Relaxed crystal structures

Li6GaAs3 (R-3c), relaxed in r2SCAN+D4:
{"group": "R-3c", "cell": {"a": 7.363, "c": 23.16}, "sites": [["Ga", "6a", 0, 0, 0.25], ["Li", "36f", 0.2926, -0.0182, 0.1372], ["As", "18e", 0.3212, 0, 0.25]]}

Li6BAs3 (R-3c), relaxed in r2SCAN+D4:
{"group": "R-3c", "cell": {"a": 7.021, "c": 23.167}, "sites": [["B", "6a", 0, 0, 0.25], ["Li", "36f", 0.2783, -0.0267, 0.1365], ["As", "18e", 0.2915, 0, 0.25]]}

AlTe6I3 (R-3c), relaxed in r2SCAN+D4:
{"group": "R-3c", "cell": {"a": 15.636, "c": 10.153}, "sites": [["Al", "6a", 0, 0, 0.25], ["Te", "36f", 0.0709, 0.1715, 0.0837], ["I", "18e", 0.7361, 0, 0.25]]}

Ag6AsI3 (R-3c), relaxed in r2SCAN+D4:
{"group": "R-3c", "cell": {"a": 8.945, "c": 24.174}, "sites": [["As", "6a", 0, 0, 0.25], ["Ag", "36f", 0.2426, 0.2356, 0.3083], ["I", "18e", 0.4619, 0, 0.25]]}

Li3IrAs6 (R-3c), relaxed in r2SCAN+D4:
{"group": "R-3c", "cell": {"a": 11.734, "c": 9.802}, "sites": [["Ir", "6a", 0, 0, 0.25], ["As", "36f", -0.0469, 0.1364, 0.0793], ["Li", "18e", 0.7584, 0, 0.25]]}
